Relaxed surfaces of Mg7Li4Cu4Co2Ni12Bi16 (R-3m)

Miller indices refer to the conventional cell with roughly a = 8.6 Å, c = 41.3 Å. A slab's termination, or an adsorbate's site, needn't be the most stable one. Unless it was free, the lattice is the bulk crystal's, which may come from another functional.

A (0001) slab (32 Bi, 4 Co, 8 Cu, 8 Li, 14 Mg and 24 Ni atoms), relaxed in RPBE with the first 75 atoms held:
90
Lattice="8.7245 0 0 -4.3623 7.5557 0 0 0 41.9714" pbc="T T F"
Li 0 5.037 6.179
Co 4.362 2.519 7.301
Bi 4.362 0.004 7.364
Bi 2.185 3.776 7.364
Bi 6.54 3.776 7.364
Bi 0 0 7.601
Ni 2.334 1.347 8.666
Ni 6.391 1.347 8.666
Ni 4.362 4.861 8.666
Mg 0 2.532 9.362
Mg -2.17 6.29 9.362
Mg 2.17 6.29 9.362
Cu 4.362 2.519 9.576
Ni 4.362 0.141 10.26
Ni 2.303 3.707 10.26
Ni 6.421 3.707 10.26
Bi 0 5.037 11.287
Bi 2.077 1.199 11.362
Bi 6.647 1.199 11.362
Bi 4.362 5.157 11.362
Cu 4.362 2.519 12.089
Mg 0 0 13.143
Li 4.362 0 13.143
Li -2.181 3.778 13.143
Li 2.181 3.778 13.143
Cu 0 5.037 14.197
Bi 0 2.398 14.924
Bi -2.285 6.356 14.924
Bi 2.285 6.356 14.924
Bi 4.362 2.519 14.999
Ni -2.059 3.848 16.026
Ni 2.059 3.848 16.026
Ni 0 7.415 16.026
Cu 0 5.037 16.71
Mg 2.192 1.266 16.924
Mg 6.532 1.266 16.924
Mg 4.362 5.024 16.924
Ni 0 2.725 17.598
Ni -2.002 6.193 17.598
Ni 2.002 6.193 17.598
Bi 0 0 18.802
Bi 4.362 0.01 18.841
Bi 2.19 3.773 18.841
Bi 6.535 3.773 18.841
Co 0 5.037 19.165
Li 4.362 2.519 20.306
Co 0 0 21.447
Bi 2.19 1.264 21.771
Bi 6.535 1.264 21.771
Bi 0 5.037 21.811
Bi 4.362 5.027 21.771
Ni 0 2.312 23.014
Ni -2.36 6.4 23.014
Ni 2.36 6.4 23.014
Mg 4.362 0.013 23.688
Mg 2.192 3.771 23.688
Mg 6.532 3.771 23.688
Cu 0 0 23.902
Ni 2.059 1.189 24.586
Ni 6.666 1.189 24.586
Ni 4.362 5.178 24.586
Bi 4.362 2.519 25.613
Bi 0 2.639 25.688
Bi -2.077 6.236 25.688
Bi 2.077 6.236 25.688
Cu 0 0 26.415
Li 2.181 1.259 27.469
Li 6.543 1.259 27.469
Mg 0 5.037 27.469
Li 4.362 5.037 27.469
Cu 4.362 2.519 28.524
Bi 0 0 29.325
Bi -2.077 3.838 29.25
Bi 2.077 3.838 29.25
Bi 0 7.436 29.25
Ni 2.291 1.323 30.377
Ni 6.434 1.323 30.377
Ni 4.362 4.91 30.377
Cu 4.362 2.519 30.934
Mg 0 2.404 31.307
Mg -2.281 6.354 31.307
Mg 2.281 6.354 31.307
Ni 4.362 0.181 31.925
Ni 2.338 3.687 31.925
Ni 6.387 3.687 31.925
Bi 0 5.037 32.908
Co 4.362 2.519 33.239
Bi 2.168 1.252 33.285
Bi 6.556 1.252 33.285
Bi 4.362 5.052 33.285

A (0001) slab (32 Bi, 4 Co, 8 Cu, 8 Li, 14 Mg and 24 Ni atoms), relaxed in RPBE with the first 78 atoms held:
90
Lattice="8.7245 0 0 -4.3623 7.5557 0 0 0 41.9714" pbc="T T F"
Bi 2.167 1.251 6.196
Bi 6.557 1.251 6.196
Co 4.362 2.519 6.223
Bi 4.362 5.053 6.196
Bi 0 5.037 6.562
Ni 4.362 0.183 7.544
Ni 2.339 3.687 7.544
Ni 6.385 3.687 7.544
Mg 0 2.404 8.172
Mg -2.28 6.353 8.172
Mg 2.28 6.353 8.172
Cu 4.362 2.519 8.532
Ni 2.303 1.33 9.119
Ni 6.421 1.33 9.119
Ni 4.362 4.896 9.119
Bi 0 0 10.146
Bi -2.077 3.838 10.221
Bi 2.077 3.838 10.221
Bi 0 7.436 10.221
Cu 4.362 2.519 10.948
Li 2.181 1.259 12.002
Li 6.543 1.259 12.002
Mg 0 5.037 12.002
Li 4.362 5.037 12.002
Cu 0 0 13.056
Bi 0 2.639 13.783
Bi -2.077 6.236 13.783
Bi 2.077 6.236 13.783
Bi 4.362 2.519 13.858
Ni 2.059 1.189 14.885
Ni 6.666 1.189 14.885
Ni 4.362 5.178 14.885
Cu 0 0 15.569
Mg 4.362 0.013 15.783
Mg 2.192 3.771 15.783
Mg 6.532 3.771 15.783
Ni 0 2.312 16.457
Ni -2.36 6.4 16.457
Ni 2.36 6.4 16.457
Bi 2.19 1.264 17.7
Bi 6.535 1.264 17.7
Bi 0 5.037 17.661
Bi 4.362 5.027 17.7
Co 0 0 18.024
Li 4.362 2.519 19.165
Co 0 5.037 20.306
Bi 4.362 0.01 20.63
Bi 2.19 3.773 20.63
Bi 6.535 3.773 20.63
Bi 0 0 20.67
Ni 0 2.725 21.873
Ni -2.002 6.193 21.873
Ni 2.002 6.193 21.873
Mg 2.192 1.266 22.547
Mg 6.532 1.266 22.547
Mg 4.362 5.024 22.547
Cu 0 5.037 22.761
Ni -2.059 3.848 23.445
Ni 2.059 3.848 23.445
Ni 0 7.415 23.445
Bi 0 2.398 24.547
Bi 4.362 2.519 24.472
Bi -2.285 6.356 24.547
Bi 2.285 6.356 24.547
Cu 0 5.037 25.274
Mg 0 0 26.328
Li 4.362 0 26.328
Li -2.181 3.778 26.328
Li 2.181 3.778 26.328
Cu 4.362 2.519 27.383
Bi 2.077 1.199 28.11
Bi 6.647 1.199 28.11
Bi 4.362 5.157 28.11
Bi 0 5.037 28.184
Ni 4.362 0.141 29.211
Ni 2.303 3.707 29.211
Ni 6.421 3.707 29.211
Cu 4.362 2.519 29.896
Mg 0 2.626 30.169
Mg -2.088 6.242 30.169
Mg 2.088 6.242 30.169
Ni 2.329 1.345 30.8
Ni 6.395 1.345 30.8
Ni 4.362 4.866 30.8
Bi 0 0 31.796
Bi 4.362 0.018 32.151
Co 4.362 2.519 32.16
Bi 2.196 3.769 32.151
Bi 6.528 3.769 32.151
Li 0 5.037 33.296

A (0001) slab with H added as an adsorbate (32 Bi, 4 Co, 8 Cu, 1 H, 8 Li, 14 Mg and 24 Ni atoms), relaxed in RPBE with the first 75 atoms held:
91
Lattice="8.7245 0 0 -4.3623 7.5557 0 0 0 41.9714" pbc="T T F"
Li 0 5.037 6.179
Co 4.362 2.519 7.301
Bi 4.362 0.004 7.364
Bi 2.185 3.776 7.364
Bi 6.54 3.776 7.364
Bi 0 0 7.601
Ni 2.334 1.347 8.666
Ni 6.391 1.347 8.666
Ni 4.362 4.861 8.666
Mg 0 2.532 9.362
Mg -2.17 6.29 9.362
Mg 2.17 6.29 9.362
Cu 4.362 2.519 9.576
Ni 4.362 0.141 10.26
Ni 2.303 3.707 10.26
Ni 6.421 3.707 10.26
Bi 0 5.037 11.287
Bi 2.077 1.199 11.362
Bi 6.647 1.199 11.362
Bi 4.362 5.157 11.362
Cu 4.362 2.519 12.089
Mg 0 0 13.143
Li 4.362 0 13.143
Li -2.181 3.778 13.143
Li 2.181 3.778 13.143
Cu 0 5.037 14.197
Bi 0 2.398 14.924
Bi -2.285 6.356 14.924
Bi 2.285 6.356 14.924
Bi 4.362 2.519 14.999
Ni -2.059 3.848 16.026
Ni 2.059 3.848 16.026
Ni 0 7.415 16.026
Cu 0 5.037 16.71
Mg 2.192 1.266 16.924
Mg 6.532 1.266 16.924
Mg 4.362 5.024 16.924
Ni 0 2.725 17.598
Ni -2.002 6.193 17.598
Ni 2.002 6.193 17.598
Bi 0 0 18.802
Bi 4.362 0.01 18.841
Bi 2.19 3.773 18.841
Bi 6.535 3.773 18.841
Co 0 5.037 19.165
Li 4.362 2.519 20.306
Co 0 0 21.447
Bi 2.19 1.264 21.771
Bi 6.535 1.264 21.771
Bi 0 5.037 21.811
Bi 4.362 5.027 21.771
Ni 0 2.312 23.014
Ni -2.36 6.4 23.014
Ni 2.36 6.4 23.014
Mg 4.362 0.013 23.688
Mg 2.192 3.771 23.688
Mg 6.532 3.771 23.688
Cu 0 0 23.902
Ni 2.059 1.189 24.586
Ni 6.666 1.189 24.586
Ni 4.362 5.178 24.586
Bi 4.362 2.519 25.613
Bi 0 2.639 25.688
Bi -2.077 6.236 25.688
Bi 2.077 6.236 25.688
Cu 0 0 26.415
Li 2.181 1.259 27.469
Li 6.543 1.259 27.469
Mg 0 5.037 27.469
Li 4.362 5.037 27.469
Cu 4.362 2.519 28.524
Bi 0 0 29.325
Bi -2.077 3.838 29.25
Bi 2.077 3.838 29.25
Bi 0 7.436 29.25
Ni 2.303 1.329 30.391
Ni 6.422 1.329 30.392
Ni 4.362 4.897 30.391
Cu 4.362 2.519 30.978
Mg 0 2.445 31.269
Mg -2.246 6.334 31.269
Mg 2.245 6.334 31.269
Ni 4.361 0.183 31.927
Ni 2.339 3.687 31.928
Ni 6.385 3.687 31.927
Bi 0 5.037 32.949
Bi 2.178 1.257 33.26
Bi 6.541 1.261 33.262
Co 4.357 2.521 33.345
Bi 4.363 5.041 33.26
H 4.385 2.505 34.84

A (0001) slab with H added as an adsorbate (32 Bi, 4 Co, 8 Cu, 1 H, 8 Li, 14 Mg and 24 Ni atoms), relaxed in RPBE with the first 78 atoms held:
91
Lattice="8.7245 0 0 -4.3623 7.5557 0 0 0 41.9714" pbc="T T F"
Bi 2.167 1.251 6.196
Bi 6.557 1.251 6.196
Co 4.362 2.519 6.223
Bi 4.362 5.053 6.196
Bi 0 5.037 6.562
Ni 4.362 0.183 7.544
Ni 2.339 3.687 7.544
Ni 6.385 3.687 7.544
Mg 0 2.404 8.172
Mg -2.28 6.353 8.172
Mg 2.28 6.353 8.172
Cu 4.362 2.519 8.532
Ni 2.303 1.33 9.119
Ni 6.421 1.33 9.119
Ni 4.362 4.896 9.119
Bi 0 0 10.146
Bi -2.077 3.838 10.221
Bi 2.077 3.838 10.221
Bi 0 7.436 10.221
Cu 4.362 2.519 10.948
Li 2.181 1.259 12.002
Li 6.543 1.259 12.002
Mg 0 5.037 12.002
Li 4.362 5.037 12.002
Cu 0 0 13.056
Bi 0 2.639 13.783
Bi -2.077 6.236 13.783
Bi 2.077 6.236 13.783
Bi 4.362 2.519 13.858
Ni 2.059 1.189 14.885
Ni 6.666 1.189 14.885
Ni 4.362 5.178 14.885
Cu 0 0 15.569
Mg 4.362 0.013 15.783
Mg 2.192 3.771 15.783
Mg 6.532 3.771 15.783
Ni 0 2.312 16.457
Ni -2.36 6.4 16.457
Ni 2.36 6.4 16.457
Bi 2.19 1.264 17.7
Bi 6.535 1.264 17.7
Bi 0 5.037 17.661
Bi 4.362 5.027 17.7
Co 0 0 18.024
Li 4.362 2.519 19.165
Co 0 5.037 20.306
Bi 4.362 0.01 20.63
Bi 2.19 3.773 20.63
Bi 6.535 3.773 20.63
Bi 0 0 20.67
Ni 0 2.725 21.873
Ni -2.002 6.193 21.873
Ni 2.002 6.193 21.873
Mg 2.192 1.266 22.547
Mg 6.532 1.266 22.547
Mg 4.362 5.024 22.547
Cu 0 5.037 22.761
Ni -2.059 3.848 23.445
Ni 2.059 3.848 23.445
Ni 0 7.415 23.445
Bi 0 2.398 24.547
Bi 4.362 2.519 24.472
Bi -2.285 6.356 24.547
Bi 2.285 6.356 24.547
Cu 0 5.037 25.274
Mg 0 0 26.328
Li 4.362 0 26.328
Li -2.181 3.778 26.328
Li 2.181 3.778 26.328
Cu 4.362 2.519 27.383
Bi 2.077 1.199 28.11
Bi 6.647 1.199 28.11
Bi 4.362 5.157 28.11
Bi 0 5.037 28.184
Ni 4.362 0.141 29.211
Ni 2.303 3.707 29.211
Ni 6.421 3.707 29.211
Cu 4.362 2.519 29.896
Mg 0 2.574 30.117
Mg -2.133 6.269 30.117
Mg 2.133 6.269 30.117
Ni 2.336 1.349 30.795
Ni 6.389 1.349 30.795
Ni 4.362 4.859 30.795
Bi 0 0 31.824
Bi 4.362 0.025 32.093
Bi 2.203 3.765 32.093
Bi 6.522 3.765 32.093
Co 4.362 2.519 32.246
Li 0 5.037 33.262
H 4.362 2.519 33.742
